Relaxed structures from a DFT study of O at the Σ5 (210)[001] symmetric tilt grain boundary in fcc Cu

They can include metastable forms and reference structures, such as a clean host or a free molecule. Learned potentials proposed many of the starting structures, and made any amorphous part.

A slab (Cu180O), relaxed in r2SCAN with the first 30 atoms held:
181
Lattice="10.727 0 0 3.5757 7.9954 0 0 0 36.25" pbc="T T F"
Cu 2.678 0.809 16.051
Cu 6.254 0.809 16.051
Cu 9.829 0.809 16.051
Cu 4.466 4.806 16.051
Cu 8.042 4.806 16.051
Cu 11.617 4.806 16.051
Cu 4.466 2.399 16.594
Cu 8.042 2.399 16.594
Cu 11.617 2.399 16.594
Cu 6.254 6.396 16.594
Cu 9.829 6.396 16.594
Cu 13.405 6.396 16.594
Cu 2.678 3.949 17.728
Cu 6.254 3.949 17.728
Cu 9.829 3.949 17.728
Cu 4.466 7.947 17.728
Cu 8.042 7.947 17.728
Cu 11.617 7.947 17.728
Cu 4.466 2.401 18.861
Cu 8.042 2.401 18.861
Cu 11.617 2.401 18.861
Cu 6.254 6.399 18.861
Cu 9.829 6.399 18.861
Cu 13.405 6.399 18.861
Cu 2.678 0.811 19.405
Cu 6.254 0.811 19.405
Cu 9.829 0.811 19.405
Cu 4.466 4.809 19.405
Cu 8.042 4.809 19.405
Cu 11.617 4.809 19.405
O 2.678 1.804 5.896
Cu 0.874 1.569 6.426
Cu 4.483 1.572 6.426
Cu 8.03 1.621 6.484
Cu 6.258 5.599 6.51
Cu 9.836 5.582 6.497
Cu 2.655 5.688 6.5
Cu 2.674 3.288 7.112
Cu 6.247 3.184 7.173
Cu 9.831 3.172 7.171
Cu 4.459 7.172 7.196
Cu 8.071 7.156 7.189
Cu 11.583 7.208 7.173
Cu 2.685 0.756 7.926
Cu 6.238 0.794 7.901
Cu 9.829 0.776 7.882
Cu 4.457 4.793 7.931
Cu 8.046 4.76 7.918
Cu 11.613 4.792 7.938
Cu 4.463 2.416 8.754
Cu 8.039 2.406 8.773
Cu 11.614 2.405 8.751
Cu 6.258 6.406 8.78
Cu 9.833 6.408 8.782
Cu 13.389 6.419 8.786
Cu 2.673 4.005 9.536
Cu 0.889 0.015 9.556
Cu 4.466 0.015 9.556
Cu 8.036 0.015 9.56
Cu 6.251 4.008 9.564
Cu 9.83 4.005 9.564
Cu 2.677 1.599 10.342
Cu 9.83 1.597 10.35
Cu 6.248 1.599 10.356
Cu 4.463 5.601 10.364
Cu 8.043 5.596 10.359
Cu 11.613 5.6 10.37
Cu 4.46 3.198 11.152
Cu 8.041 3.196 11.156
Cu 11.62 3.196 11.151
Cu 6.254 7.198 11.163
Cu 9.824 7.201 11.162
Cu 13.406 7.2 11.159
Cu 2.677 4.8 11.948
Cu 0.891 0.805 11.953
Cu 4.463 0.806 11.953
Cu 8.041 0.805 11.957
Cu 6.252 4.803 11.953
Cu 9.829 4.8 11.957
Cu 2.676 2.411 12.756
Cu 6.252 2.414 12.756
Cu 9.83 2.412 12.756
Cu 4.465 6.413 12.762
Cu 8.039 6.411 12.76
Cu 11.617 6.415 12.759
Cu 2.677 0.015 13.568
Cu 6.253 0.016 13.568
Cu 9.829 0.014 13.566
Cu 4.464 4.011 13.562
Cu 8.04 4.011 13.564
Cu 11.618 4.011 13.564
Cu 0.889 1.6 14.327
Cu 4.465 1.6 14.326
Cu 8.041 1.601 14.328
Cu 2.677 5.598 14.324
Cu 6.252 5.597 14.327
Cu 9.83 5.598 14.326
Cu 2.679 3.24 15.164
Cu 6.253 3.24 15.164
Cu 9.829 3.24 15.163
Cu 4.465 7.238 15.166
Cu 8.042 7.238 15.165
Cu 11.617 7.238 15.165
Cu 2.678 3.24 20.294
Cu 6.254 3.241 20.294
Cu 9.829 3.24 20.294
Cu 4.466 7.238 20.294
Cu 8.041 7.238 20.294
Cu 11.617 7.238 20.294
Cu 0.89 1.602 21.133
Cu 4.465 1.602 21.133
Cu 8.041 1.602 21.133
Cu 2.677 5.599 21.133
Cu 6.253 5.6 21.133
Cu 9.829 5.6 21.133
Cu 2.677 0.018 21.886
Cu 6.252 0.019 21.886
Cu 9.828 0.018 21.885
Cu 4.464 4.016 21.885
Cu 8.04 4.016 21.886
Cu 11.615 4.016 21.886
Cu 2.676 2.417 22.704
Cu 6.251 2.418 22.704
Cu 9.827 2.417 22.703
Cu 4.464 6.415 22.703
Cu 8.039 6.416 22.703
Cu 11.615 6.415 22.703
Cu 0.888 0.81 23.508
Cu 4.463 0.811 23.508
Cu 8.039 0.811 23.507
Cu 2.675 4.808 23.507
Cu 6.251 4.809 23.508
Cu 9.827 4.809 23.508
Cu 4.463 3.212 24.292
Cu 8.039 3.212 24.293
Cu 11.615 3.211 24.292
Cu 6.251 7.209 24.293
Cu 9.827 7.209 24.293
Cu 13.403 7.209 24.293
Cu 2.675 1.608 25.104
Cu 6.251 1.608 25.104
Cu 9.826 1.608 25.104
Cu 4.463 5.606 25.104
Cu 8.039 5.606 25.104
Cu 11.614 5.606 25.104
Cu 0.886 0.005 25.905
Cu 4.462 0.005 25.905
Cu 8.038 0.005 25.905
Cu 2.674 4.003 25.905
Cu 6.25 4.003 25.905
Cu 9.826 4.003 25.906
Cu 4.461 2.418 26.695
Cu 8.037 2.418 26.695
Cu 11.612 2.418 26.695
Cu 6.249 6.415 26.695
Cu 9.825 6.415 26.695
Cu 13.4 6.416 26.695
Cu 2.673 0.822 27.49
Cu 6.248 0.822 27.49
Cu 9.824 0.822 27.49
Cu 4.461 4.82 27.49
Cu 8.036 4.82 27.49
Cu 11.612 4.82 27.49
Cu 2.672 3.187 28.345
Cu 6.248 3.187 28.345
Cu 9.824 3.187 28.345
Cu 4.46 7.185 28.345
Cu 8.036 7.185 28.345
Cu 11.611 7.185 28.345
Cu 0.885 1.606 29.09
Cu 4.46 1.606 29.09
Cu 8.036 1.606 29.091
Cu 2.672 5.604 29.09
Cu 6.248 5.604 29.09
Cu 9.823 5.604 29.09
Cu 2.672 0.025 29.768
Cu 6.248 0.025 29.768
Cu 9.824 0.025 29.768
Cu 4.46 4.022 29.768
Cu 8.036 4.022 29.768
Cu 11.611 4.023 29.768

A slab (Cu179O), relaxed in r2SCAN with the first 30 atoms held:
180
Lattice="10.727 0 0 3.5757 7.9954 0 0 0 36.25" pbc="T T F"
Cu 2.678 0.809 16.051
Cu 6.254 0.809 16.051
Cu 9.829 0.809 16.051
Cu 4.466 4.806 16.051
Cu 8.042 4.806 16.051
Cu 11.617 4.806 16.051
Cu 4.466 2.399 16.594
Cu 8.042 2.399 16.594
Cu 11.617 2.399 16.594
Cu 6.254 6.396 16.594
Cu 9.829 6.396 16.594
Cu 13.405 6.396 16.594
Cu 2.678 3.949 17.728
Cu 6.254 3.949 17.728
Cu 9.829 3.949 17.728
Cu 4.466 7.947 17.728
Cu 8.042 7.947 17.728
Cu 11.617 7.947 17.728
Cu 4.466 2.401 18.861
Cu 8.042 2.401 18.861
Cu 11.617 2.401 18.861
Cu 6.254 6.399 18.861
Cu 9.829 6.399 18.861
Cu 13.405 6.399 18.861
Cu 2.678 0.811 19.405
Cu 6.254 0.811 19.405
Cu 9.829 0.811 19.405
Cu 4.466 4.809 19.405
Cu 8.042 4.809 19.405
Cu 11.617 4.809 19.405
Cu 0.887 1.62 6.489
Cu 4.462 1.62 6.489
Cu 8.038 1.62 6.489
Cu 2.675 5.618 6.49
Cu 6.25 5.618 6.489
Cu 9.825 5.618 6.489
Cu 2.675 3.202 7.163
Cu 6.25 3.202 7.162
Cu 9.826 3.202 7.163
Cu 4.462 7.199 7.163
Cu 8.038 7.199 7.161
Cu 11.614 7.199 7.163
Cu 2.675 0.786 7.911
Cu 6.25 0.786 7.911
Cu 9.826 0.786 7.912
Cu 4.463 4.784 7.912
Cu 8.038 4.784 7.911
Cu 11.613 4.784 7.912
Cu 4.463 2.42 8.766
Cu 8.038 2.42 8.766
Cu 11.614 2.42 8.766
Cu 6.251 6.418 8.766
Cu 9.826 6.418 8.766
Cu 13.402 6.418 8.766
Cu 0.888 0.016 9.559
Cu 4.463 0.015 9.559
Cu 8.039 0.016 9.56
Cu 2.675 4.014 9.559
Cu 6.251 4.013 9.559
Cu 9.826 4.013 9.56
Cu 2.677 1.605 10.349
Cu 8.04 5.602 10.35
Cu 11.615 5.603 10.35
Cu 6.252 1.605 10.35
Cu 9.827 1.605 10.35
Cu 4.464 5.603 10.35
Cu 4.465 3.205 11.156
Cu 8.04 3.204 11.157
Cu 11.616 3.205 11.157
Cu 6.253 7.202 11.157
Cu 9.828 7.202 11.157
Cu 13.404 7.202 11.157
Cu 0.889 0.81 11.951
Cu 4.464 0.81 11.951
Cu 8.04 0.81 11.952
Cu 2.677 4.808 11.952
Cu 6.253 4.808 11.951
Cu 9.828 4.808 11.952
Cu 2.677 2.416 12.756
Cu 6.252 2.416 12.757
Cu 9.828 2.416 12.756
Cu 4.465 6.414 12.758
Cu 8.04 6.413 12.757
Cu 11.616 6.414 12.756
Cu 2.677 0.016 13.564
Cu 6.252 0.016 13.564
Cu 9.828 0.017 13.563
Cu 4.465 4.014 13.564
Cu 8.04 4.014 13.564
Cu 11.616 4.014 13.563
Cu 0.889 1.601 14.326
Cu 4.465 1.601 14.326
Cu 8.04 1.601 14.327
Cu 2.676 5.598 14.326
Cu 6.253 5.598 14.326
Cu 9.829 5.598 14.327
Cu 2.678 3.24 15.161
Cu 6.253 3.24 15.162
Cu 9.83 3.24 15.162
Cu 4.466 7.238 15.163
Cu 8.042 7.238 15.162
Cu 11.617 7.238 15.163
Cu 2.676 3.242 20.292
Cu 6.256 3.244 20.292
Cu 9.828 3.243 20.294
Cu 4.465 7.237 20.297
Cu 8.043 7.239 20.295
Cu 11.616 7.239 20.293
Cu 0.885 1.601 21.129
Cu 4.467 1.604 21.131
Cu 8.041 1.604 21.13
Cu 2.672 5.601 21.13
Cu 6.257 5.601 21.134
Cu 9.829 5.6 21.138
Cu 2.675 0.018 21.882
Cu 6.253 0.02 21.887
Cu 9.825 0.017 21.89
Cu 4.463 4.019 21.878
Cu 8.043 4.018 21.895
Cu 11.611 4.016 21.889
Cu 2.671 2.418 22.693
Cu 6.256 2.425 22.699
Cu 9.827 2.419 22.703
Cu 4.459 6.412 22.702
Cu 8.045 6.415 22.709
Cu 11.613 6.416 22.706
Cu 0.887 0.809 23.504
Cu 4.461 0.814 23.5
Cu 8.041 0.814 23.504
Cu 2.67 4.81 23.501
Cu 6.252 4.811 23.508
Cu 9.83 4.806 23.528
Cu 4.457 3.218 24.278
Cu 8.047 3.21 24.306
Cu 11.614 3.213 24.297
Cu 6.25 7.205 24.285
Cu 9.828 7.211 24.294
Cu 13.4 7.209 24.302
Cu 2.667 1.616 25.092
Cu 6.246 1.616 25.089
Cu 9.833 1.612 25.102
Cu 4.454 5.612 25.106
Cu 8.043 5.595 25.118
Cu 11.613 5.605 25.114
Cu 0.897 0.003 25.905
Cu 4.452 0.002 25.879
Cu 8.027 0.013 25.901
Cu 2.668 4.025 25.898
Cu 6.243 4.012 25.891
Cu 9.84 3.982 25.96
Cu 4.449 2.437 26.665
Cu 8.029 2.403 26.711
Cu 11.636 2.43 26.715
Cu 6.237 6.412 26.696
Cu 9.833 6.401 26.684
Cu 13.382 6.421 26.711
Cu 9.837 0.803 27.444
Cu 2.703 0.828 27.477
Cu 6.199 0.814 27.465
Cu 8.042 4.778 27.508
Cu 4.451 4.862 27.497
Cu 11.617 4.805 27.571
Cu 6.205 3.228 28.296
Cu 2.679 3.276 28.33
Cu 8.012 7.167 28.273
Cu 9.931 3.149 28.404
Cu 4.468 7.214 28.407
Cu 11.593 7.199 28.352
Cu 1.042 1.601 29.049
Cu 9.786 5.604 29.037
Cu 7.794 1.546 29.093
Cu 4.446 1.653 29.074
Cu 6.319 5.58 29.114
Cu 2.681 5.73 29.1
Cu 9.808 0.326 29.794
Cu 8.055 3.923 29.817
Cu 4.469 4.082 29.762
Cu 9.683 7.941 29.764
Cu 6.331 7.992 29.778
O 9.227 2.314 30.083
